Relaxed structures: Pna21 CdP2(100) on Pnma Na2S5(001)

4 cells of CdP2(100) on 1 of Na2S5(001), with [01-1] along [100]; the film is strained by +2.1% and −4.5% in the plane and +1.4% along its normal. The learned potential PET-MAD placed the film on the substrate, for up to three pairs of terminations. DFT then relaxed up to 6 Å on each side of the interface, with the rest of the substrate held and the rest of the film rigid, and the same atoms of each slab alone.

The interface (32 Cd, 28 Na, 64 P and 70 S atoms), relaxed in r2SCAN+rVV10:
194
Lattice="7.5733 0 0 0 14.3853 0 0 0 53.76" pbc="T T F"
Na 3.071 3.6 7.097
S 5.478 10.797 7.259
S 2.154 1.233 7.863
S 2.185 5.976 7.872
S 4.526 9.113 7.988
S 4.548 12.499 7.979
Na 0.01 0 9.092
Na 0.013 7.182 9.093
S 3.368 1.873 9.397
S 3.393 5.321 9.404
S 5.379 8.656 9.822
S 5.38 12.914 9.832
Na 7.224 10.786 10.031
S 6.439 3.591 10.131
S 2.614 3.601 10.318
Na 3.527 10.786 10.365
S 1.61 8.715 10.749
S 1.615 12.856 10.743
S 7.204 1.936 11.1
S 7.207 5.253 11.095
Na 3.791 0.011 11.698
Na 3.795 7.181 11.701
S 0.353 9.102 12.34
S 0.36 12.475 12.335
S 6 1.474 12.703
S 6.004 5.711 12.7
Na 4.129 3.596 12.847
S 4.867 10.789 13.01
S 1.08 10.789 13.29
Na 0.395 3.596 13.408
S 2.247 1.467 13.635
S 2.247 5.726 13.635
S 4.098 9.109 13.943
S 4.098 12.469 13.943
Na 0 0 14.585
Na 0 7.193 14.585
S 3.475 1.916 15.227
S 3.475 5.276 15.227
S 5.326 8.66 15.535
S 5.326 12.918 15.535
Na 7.179 10.789 15.762
S 6.493 3.596 15.88
S 2.707 3.596 16.16
Na 3.392 10.789 16.278
S 1.539 8.66 16.505
S 1.539 12.918 16.505
S 7.262 1.916 16.813
S 7.262 5.276 16.813
Na 3.787 0 17.455
Na 3.787 7.193 17.455
S 0.311 9.109 18.097
S 0.311 12.469 18.097
S 6.034 1.467 18.405
S 6.034 5.726 18.405
Na 4.182 3.596 18.632
S 4.867 10.789 18.75
S 1.08 10.789 19.03
Na 0.395 3.596 19.148
S 2.247 1.467 19.375
S 2.247 5.726 19.375
S 4.098 9.109 19.682
S 4.098 12.469 19.682
Na 0 0 20.325
Na 0 7.193 20.325
S 3.475 1.916 20.967
S 3.475 5.276 20.967
S 5.326 8.66 21.275
S 5.326 12.918 21.275
Na 7.179 10.789 21.502
S 6.493 3.596 21.62
S 2.714 3.595 21.915
Na 3.417 10.79 22.111
S 1.491 8.69 22.337
S 1.495 12.893 22.335
S 7.272 1.908 22.534
S 7.271 5.283 22.536
Na 3.85 7.239 23.162
Na 3.854 14.351 23.155
S 0.265 9.1 23.948
S 0.262 12.481 23.941
S 6.075 1.454 24.159
S 6.073 5.751 24.155
Na 4.237 3.614 24.363
S 4.793 10.801 24.711
Na 0.433 3.578 24.802
S 2.227 5.754 24.818
S 2.25 1.398 24.866
S 0.995 10.794 24.892
S 3.965 9.043 25.496
S 3.994 12.572 25.508
Na 0.138 0.11 26.08
Na 0.146 7.061 26.074
S 3.283 1.985 26.555
S 3.166 5.267 26.589
S 5.26 8.141 26.806
S 5.279 13.428 26.86
S 2.205 3.593 27.32
Na 2.602 10.876 27.396
Cd 3.826 7.269 28.813
Cd 3.836 14.37 28.849
P 1.232 0.005 28.923
P 5.131 3.553 28.928
P 1.214 7.2 28.929
Cd 7.237 10.837 29.04
Cd 0.053 3.649 29.142
P 4.763 10.732 29.135
P 4.926 1.842 30.237
P 4.763 5.326 30.224
P 0.814 8.912 30.245
P 0.988 12.654 30.166
P 1.148 5.544 30.327
P 0.965 1.649 30.377
P 4.715 9.016 30.458
P 4.531 12.479 30.458
P 6.694 1.359 31.493
P 2.981 5.039 31.451
P 6.616 8.618 31.497
P 2.676 12.186 31.518
Cd 2.976 2.469 31.818
Cd 6.675 6.07 31.833
Cd 6.604 13.209 31.819
Cd 2.699 9.658 31.875
Cd 6.642 2.463 33.785
Cd 2.856 6.059 33.785
Cd 6.642 9.656 33.785
Cd 2.856 13.252 33.785
P 2.854 1.419 34.148
P 6.641 5.016 34.148
P 2.854 8.612 34.148
P 6.641 12.208 34.148
P 4.66 1.762 35.292
P 1.05 1.851 35.335
P 0.874 5.358 35.292
P 4.837 5.447 35.335
P 1.05 9.043 35.335
P 4.66 8.954 35.292
P 0.874 12.551 35.292
P 4.837 12.64 35.335
P 5.14 0.014 36.527
P 1.353 3.61 36.527
P 5.14 7.207 36.527
P 1.353 10.803 36.527
Cd 0.15 0.02 36.911
Cd 3.937 3.616 36.911
Cd 0.15 7.212 36.911
Cd 3.937 10.809 36.911
Cd 3.938 0.01 38.768
Cd 0.152 3.607 38.768
Cd 3.938 7.203 38.768
Cd 0.152 10.799 38.768
P 1.354 0.014 39.15
P 5.141 3.61 39.15
P 1.354 7.206 39.15
P 5.141 10.803 39.15
P 4.839 1.846 40.339
P 1.052 5.442 40.339
P 4.839 9.038 40.339
P 1.052 12.634 40.339
P 0.872 1.753 40.392
P 4.659 5.349 40.392
P 0.872 8.945 40.392
P 4.659 12.542 40.392
P 6.636 1.415 41.536
P 2.849 5.012 41.536
P 6.636 8.608 41.536
P 2.849 12.204 41.536
Cd 2.857 2.456 41.893
Cd 6.644 6.053 41.893
Cd 2.857 9.649 41.893
Cd 6.644 13.245 41.893
Cd 6.654 2.482 43.815
Cd 2.867 6.079 43.815
Cd 6.654 9.675 43.815
Cd 2.867 13.271 43.815
P 2.869 1.416 44.183
P 6.655 5.013 44.183
P 2.869 8.609 44.183
P 6.655 12.205 44.183
P 4.693 1.725 45.324
P 0.906 5.321 45.324
P 4.693 8.918 45.324
P 0.906 12.514 45.324
P 1.084 1.958 45.369
P 4.871 5.554 45.369
P 1.084 9.15 45.369
P 4.871 12.747 45.369
Cd 7.473 0.102 46.52
Cd 3.686 3.699 46.52
Cd 7.473 7.295 46.52
Cd 3.686 10.891 46.52
P 4.947 0.039 46.727
P 1.161 3.635 46.727
P 4.947 7.232 46.727
P 1.161 10.828 46.727

The strained slab of Pna21 CdP2(100) alone (32 Cd and 64 P atoms), relaxed in r2SCAN+rVV10:
96
Lattice="7.5733 0 0 0 14.3853 0 0 0 32" pbc="T T F"
P 4.872 3.571 7.085
P 1.085 7.168 7.084
P 4.872 10.764 7.085
P 1.085 14.36 7.084
Cd 3.607 0.059 7.291
Cd 7.394 3.656 7.291
Cd 3.607 7.252 7.291
Cd 7.394 10.848 7.292
P 0.846 1.677 8.48
P 4.805 1.898 8.46
P 4.633 5.273 8.48
P 1.018 5.495 8.46
P 0.846 8.87 8.48
P 4.805 9.091 8.46
P 4.633 12.466 8.48
P 1.018 12.688 8.46
P 6.605 1.396 9.649
P 2.818 4.992 9.649
P 6.605 8.589 9.649
P 2.818 12.185 9.649
Cd 2.811 2.449 10.008
Cd 6.597 6.045 10.008
Cd 2.811 9.642 10.008
Cd 6.597 13.238 10.008
Cd 6.589 2.436 11.946
Cd 2.803 6.032 11.946
Cd 6.589 9.628 11.946
Cd 2.803 13.225 11.946
P 2.801 1.392 12.309
P 6.588 4.989 12.309
P 2.801 8.585 12.309
P 6.588 12.181 12.309
P 4.607 1.735 13.453
P 0.997 1.823 13.496
P 0.821 5.331 13.453
P 4.784 5.42 13.496
P 4.607 8.927 13.453
P 0.997 9.016 13.496
P 0.821 12.524 13.453
P 4.784 12.612 13.496
P 1.301 3.583 14.688
P 5.087 7.179 14.688
P 1.301 10.776 14.688
P 5.087 14.372 14.688
Cd 3.884 3.589 15.072
Cd 0.097 7.185 15.072
Cd 3.884 10.782 15.072
Cd 0.097 14.378 15.072
Cd 0.099 3.579 16.929
Cd 3.885 7.176 16.929
Cd 0.099 10.772 16.929
Cd 3.885 14.368 16.929
P 5.088 3.583 17.311
P 1.301 7.179 17.311
P 5.088 10.775 17.311
P 1.301 14.372 17.311
P 4.786 1.818 18.5
P 0.999 5.415 18.5
P 4.786 9.011 18.5
P 0.999 12.607 18.5
P 0.819 1.726 18.553
P 4.606 5.322 18.553
P 0.819 8.918 18.553
P 4.606 12.514 18.553
P 6.583 1.388 19.697
P 2.796 4.984 19.697
P 6.583 8.581 19.697
P 2.796 12.177 19.697
Cd 2.804 2.429 20.054
Cd 6.591 6.025 20.054
Cd 2.804 9.622 20.054
Cd 6.591 13.218 20.054
Cd 6.601 2.455 21.976
Cd 2.814 6.051 21.976
Cd 6.601 9.648 21.976
Cd 2.814 13.244 21.976
P 2.816 1.389 22.344
P 6.603 4.985 22.344
P 2.816 8.582 22.344
P 6.603 12.178 22.344
P 4.64 1.698 23.485
P 1.031 1.931 23.53
P 0.853 5.294 23.485
P 4.818 5.527 23.53
P 4.64 8.891 23.485
P 1.031 9.123 23.53
P 0.853 12.487 23.485
P 4.818 12.72 23.53
Cd 7.42 0.075 24.681
Cd 3.633 3.671 24.681
Cd 7.42 7.268 24.681
Cd 3.633 10.864 24.681
P 4.895 0.012 24.888
P 1.108 3.608 24.888
P 4.895 7.205 24.888
P 1.108 10.801 24.888

The interface (32 Cd, 28 Na, 64 P and 70 S atoms), relaxed in r2SCAN+rVV10:
194
Lattice="7.5733 0 0 0 14.3853 0 0 0 53.76" pbc="T T F"
S 5.46 10.798 7.108
S 2.061 1.227 7.67
S 2.086 5.977 7.677
Na 0.866 3.608 7.779
S 4.517 9.111 7.842
S 4.538 12.501 7.834
Na 0.005 7.285 8.924
Na 0.003 14.286 8.919
S 3.352 1.854 9.135
S 3.386 5.331 9.127
S 5.364 8.681 9.689
S 5.367 12.893 9.697
S 6.422 3.591 9.931
Na 7.219 10.787 9.893
S 2.673 3.602 10.058
Na 3.517 10.787 10.224
S 1.613 8.72 10.598
S 1.618 12.854 10.59
S 7.207 1.919 10.891
S 7.208 5.27 10.885
Na 3.778 0.035 11.504
Na 3.78 7.154 11.502
S 0.351 9.1 12.183
S 0.357 12.477 12.177
S 6.007 1.488 12.501
S 6.012 5.698 12.496
Na 4.103 3.597 12.668
S 4.867 10.789 12.843
S 1.08 10.789 13.122
Na 0.395 3.596 13.241
S 2.247 1.467 13.468
S 2.247 5.726 13.468
S 4.098 9.109 13.775
S 4.098 12.469 13.775
Na 0 0 14.418
Na 0 7.193 14.418
S 3.475 1.916 15.06
S 3.475 5.276 15.06
S 5.326 8.66 15.368
S 5.326 12.918 15.368
Na 7.179 10.789 15.595
S 6.493 3.596 15.713
S 2.707 3.596 15.992
Na 3.392 10.789 16.11
S 1.539 8.66 16.337
S 1.539 12.918 16.337
S 7.262 1.916 16.645
S 7.262 5.276 16.645
Na 3.787 0 17.287
Na 3.787 7.193 17.287
S 0.311 9.109 17.93
S 0.311 12.469 17.93
S 6.034 1.467 18.237
S 6.034 5.726 18.237
Na 4.182 3.596 18.465
S 4.867 10.789 18.583
S 1.08 10.789 18.862
Na 0.395 3.596 18.98
S 2.247 1.467 19.207
S 2.247 5.726 19.207
S 4.098 9.109 19.515
S 4.098 12.469 19.515
Na 0 0 20.157
Na 0 7.193 20.157
S 3.475 1.916 20.799
S 3.475 5.276 20.799
S 5.326 8.66 21.107
S 5.326 12.918 21.107
Na 7.179 10.789 21.334
S 6.493 3.596 21.452
S 2.716 3.595 21.749
Na 3.354 10.791 21.832
S 1.485 8.682 22.164
S 1.488 12.904 22.168
S 7.296 1.912 22.362
S 7.293 5.28 22.366
Na 3.862 7.221 22.995
Na 3.866 14.365 23
S 0.232 9.087 23.755
S 0.23 12.492 23.753
S 6.128 1.439 24.001
S 6.121 5.764 23.998
Na 4.283 3.617 24.196
S 4.546 10.802 24.46
Na 0.46 3.579 24.67
S 2.275 5.733 24.692
S 0.95 10.79 24.72
S 2.303 1.427 24.753
S 3.837 9.01 25.3
S 3.838 12.585 25.318
Na 0.239 0.099 25.995
Na 0.245 7.065 25.982
S 3.394 1.995 26.417
S 3.27 5.294 26.452
S 5.256 8.18 26.547
Na 6.299 10.785 26.538
S 5.254 13.398 26.581
S 2.372 3.612 27.222
P 5.342 3.595 28.839
Cd 4.066 7.348 28.763
Cd 4.075 14.364 28.773
P 1.484 0.01 28.92
P 1.476 7.25 28.913
Cd 0.267 3.69 29.052
P 5.16 10.79 29.072
Cd 0.124 10.891 29.287
P 5.001 5.365 30.149
P 5.169 1.877 30.15
P 1.217 1.717 30.3
P 1.402 5.551 30.259
P 1.153 8.883 30.341
P 1.335 12.759 30.308
P 5.09 9.06 30.367
P 4.929 12.546 30.386
P 6.943 1.467 31.428
P 3.234 5.073 31.398
P 6.918 8.582 31.514
P 3.108 12.232 31.503
Cd 3.233 2.495 31.769
Cd 6.929 6.031 31.775
Cd 3.109 9.691 31.839
Cd 6.917 13.341 31.856
Cd 6.949 2.501 33.758
Cd 3.162 6.097 33.758
Cd 6.949 9.693 33.758
Cd 3.162 13.29 33.758
P 3.16 1.457 34.122
P 6.947 5.053 34.122
P 3.16 8.65 34.122
P 6.947 12.246 34.122
P 4.967 1.8 35.265
P 1.356 1.888 35.308
P 1.18 5.396 35.265
P 5.143 5.485 35.308
P 4.967 8.992 35.265
P 1.356 9.081 35.308
P 1.18 12.588 35.265
P 5.143 12.677 35.308
P 5.446 0.052 36.5
P 1.66 3.648 36.5
P 5.446 7.244 36.5
P 1.66 10.841 36.5
Cd 0.457 0.058 36.885
Cd 4.243 3.654 36.885
Cd 0.457 7.25 36.885
Cd 4.243 10.847 36.885
Cd 4.245 0.048 38.742
Cd 0.458 3.644 38.742
Cd 4.245 7.241 38.742
Cd 0.458 10.837 38.742
P 1.66 0.051 39.123
P 5.447 3.648 39.123
P 1.66 7.244 39.123
P 5.447 10.84 39.123
P 5.145 1.883 40.312
P 1.358 5.48 40.312
P 5.145 9.076 40.312
P 1.358 12.672 40.312
P 1.178 1.79 40.366
P 4.965 5.387 40.366
P 1.178 8.983 40.366
P 4.965 12.579 40.366
P 6.942 1.453 41.509
P 3.156 5.049 41.509
P 6.942 8.646 41.509
P 3.156 12.242 41.509
Cd 3.164 2.494 41.866
Cd 6.95 6.09 41.866
Cd 3.164 9.687 41.866
Cd 6.95 13.283 41.866
Cd 6.96 2.52 43.788
Cd 3.174 6.116 43.788
Cd 6.96 9.713 43.788
Cd 3.174 13.309 43.788
P 3.175 1.454 44.157
P 6.962 5.05 44.157
P 3.175 8.647 44.157
P 6.962 12.243 44.157
P 4.999 1.763 45.297
P 1.39 1.995 45.342
P 1.212 5.359 45.297
P 5.177 5.592 45.342
P 4.999 8.956 45.297
P 1.39 9.188 45.342
P 1.212 12.552 45.297
P 5.177 12.784 45.342
Cd 0.206 0.14 46.493
Cd 3.992 3.736 46.493
Cd 0.206 7.333 46.493
Cd 3.992 10.929 46.493
P 5.254 0.077 46.7
P 1.467 3.673 46.7
P 5.254 7.269 46.7
P 1.467 10.866 46.7

The interface (32 Cd, 28 Na, 64 P and 70 S atoms), relaxed in r2SCAN+rVV10:
194
Lattice="7.5733 0 0 0 14.3853 0 0 0 56" pbc="T T F"
S 6.411 3.549 7.116
S 7.312 5.215 7.929
S 7.105 1.834 8.043
Na 4.042 0.124 9.271
S 6.215 5.837 9.548
S 6.107 1.645 9.856
Na 4.272 3.897 9.933
S 4.963 10.632 9.957
Na 0.413 3.736 10.375
S 2.199 1.521 10.656
S 2.305 5.784 10.754
S 4.233 8.956 10.869
S 4.091 12.281 10.902
Na 7.554 7.168 11.631
Na 7.541 0.08 11.744
S 3.457 1.924 12.256
S 3.477 5.304 12.356
S 5.286 12.89 12.473
S 5.333 8.654 12.591
S 6.526 3.622 12.924
Na 7.158 10.78 12.857
S 2.708 3.581 13.242
Na 3.413 10.73 13.288
S 1.521 8.677 13.533
S 1.525 12.882 13.527
S 7.273 1.931 13.881
S 7.269 5.306 13.866
Na 3.787 0 14.509
Na 3.787 7.193 14.509
S 0.311 9.109 15.151
S 0.311 12.469 15.151
S 6.034 1.467 15.459
S 6.034 5.726 15.459
Na 4.182 3.596 15.686
S 4.867 10.789 15.804
S 1.08 10.789 16.084
Na 0.395 3.596 16.202
S 2.247 1.467 16.429
S 2.247 5.726 16.429
S 4.098 9.109 16.736
S 4.098 12.469 16.736
Na 0 0 17.379
Na 0 7.193 17.379
S 3.475 1.916 18.021
S 3.475 5.276 18.021
S 5.326 8.66 18.329
S 5.326 12.918 18.329
Na 7.179 10.789 18.556
S 6.493 3.596 18.674
S 2.707 3.596 18.953
Na 3.392 10.789 19.072
S 1.539 8.66 19.299
S 1.539 12.918 19.299
S 7.262 1.916 19.606
S 7.262 5.276 19.606
Na 3.787 0 20.249
Na 3.787 7.193 20.249
S 0.311 9.109 20.891
S 0.311 12.469 20.891
S 6.034 1.467 21.199
S 6.034 5.726 21.199
Na 4.182 3.596 21.426
S 4.867 10.789 21.544
S 1.08 10.789 21.823
Na 0.395 3.596 21.941
S 2.247 1.467 22.169
S 2.247 5.726 22.169
S 4.098 9.109 22.476
S 4.098 12.469 22.476
Na 0 0 23.118
Na 0 7.193 23.118
S 3.521 1.917 23.723
S 3.511 5.261 23.732
S 5.337 8.704 24.087
S 5.364 12.879 24.06
S 6.496 3.66 24.36
Na 7.243 10.813 24.444
S 2.75 3.576 24.687
Na 3.382 10.808 24.862
S 7.319 1.945 25.203
S 1.497 12.887 25.205
S 7.29 5.322 25.319
S 1.493 8.721 25.254
Na 3.889 14.36 25.841
Na 3.816 7.172 25.869
S 6.172 1.387 26.806
Na 4.391 3.548 26.935
S 6.07 5.739 26.943
S 0.34 9.225 26.903
S 0.438 12.569 26.964
S 2.239 5.59 27.483
S 2.332 1.183 27.661
Na 0.493 3.304 27.685
S 1.216 10.887 27.845
Na 0.256 7.006 28.714
S 3.647 1.918 29.014
S 3.394 5.208 29.147
S 2.629 3.51 30.008
P 5.235 10.933 31.071
Cd 0.221 11.031 31.12
Cd 3.936 0.282 31.226
P 1.377 0.125 31.279
P 5.538 3.72 31.258
P 1.526 7.346 31.265
Cd 4.063 7.363 31.328
Cd 0.418 3.742 31.571
P 4.967 12.668 32.432
P 1.223 9.119 32.519
P 5.195 9.276 32.465
P 1.366 12.766 32.539
P 5.234 2.025 32.558
P 5.142 5.452 32.593
P 1.473 5.697 32.669
P 1.22 1.712 32.795
P 6.986 8.861 33.696
P 3.21 12.359 33.698
P 3.324 5.175 33.758
P 6.925 1.442 33.856
Cd 6.915 13.269 34.039
Cd 3.269 2.619 34.103
Cd 3.222 9.818 34.072
Cd 7.023 6.336 34.162
Cd 7.005 2.626 36.045
Cd 3.219 6.222 36.045
Cd 7.005 9.818 36.045
Cd 3.219 13.415 36.045
P 3.217 1.582 36.408
P 7.004 5.178 36.408
P 3.217 8.775 36.408
P 7.004 12.371 36.408
P 5.023 1.925 37.551
P 1.413 2.013 37.594
P 1.237 5.521 37.551
P 5.2 5.61 37.594
P 5.023 9.117 37.551
P 1.413 9.206 37.594
P 1.237 12.713 37.551
P 5.2 12.802 37.594
P 5.503 0.177 38.786
P 1.716 3.773 38.786
P 5.503 7.369 38.786
P 1.716 10.966 38.786
Cd 0.513 0.182 39.171
Cd 4.3 3.779 39.171
Cd 0.513 7.375 39.171
Cd 4.3 10.972 39.171
Cd 4.301 0.173 41.028
Cd 0.515 3.769 41.028
Cd 4.301 7.366 41.028
Cd 0.515 10.962 41.028
P 1.717 0.176 41.41
P 5.504 3.773 41.41
P 1.717 7.369 41.41
P 5.504 10.965 41.41
P 5.202 2.008 42.599
P 1.415 5.605 42.599
P 5.202 9.201 42.599
P 1.415 12.797 42.599
P 1.235 1.915 42.652
P 5.022 5.512 42.652
P 1.235 9.108 42.652
P 5.022 12.704 42.652
P 6.999 1.578 43.795
P 3.212 5.174 43.795
P 6.999 8.771 43.795
P 3.212 12.367 43.795
Cd 3.22 2.619 44.152
Cd 7.007 6.215 44.152
Cd 3.22 9.812 44.152
Cd 7.007 13.408 44.152
Cd 7.017 2.645 46.075
Cd 3.23 6.241 46.075
Cd 7.017 9.838 46.075
Cd 3.23 13.434 46.075
P 3.232 1.579 46.443
P 7.018 5.175 46.443
P 3.232 8.771 46.443
P 7.018 12.368 46.443
P 5.056 1.888 47.584
P 1.447 2.12 47.629
P 1.269 5.484 47.584
P 5.234 5.717 47.629
P 5.056 9.08 47.584
P 1.447 9.313 47.629
P 1.269 12.677 47.584
P 5.234 12.909 47.629
Cd 0.262 0.265 48.78
Cd 4.049 3.861 48.78
Cd 0.262 7.458 48.78
Cd 4.049 11.054 48.78
P 5.31 0.202 48.987
P 1.524 3.798 48.987
P 5.31 7.394 48.987
P 1.524 10.991 48.987
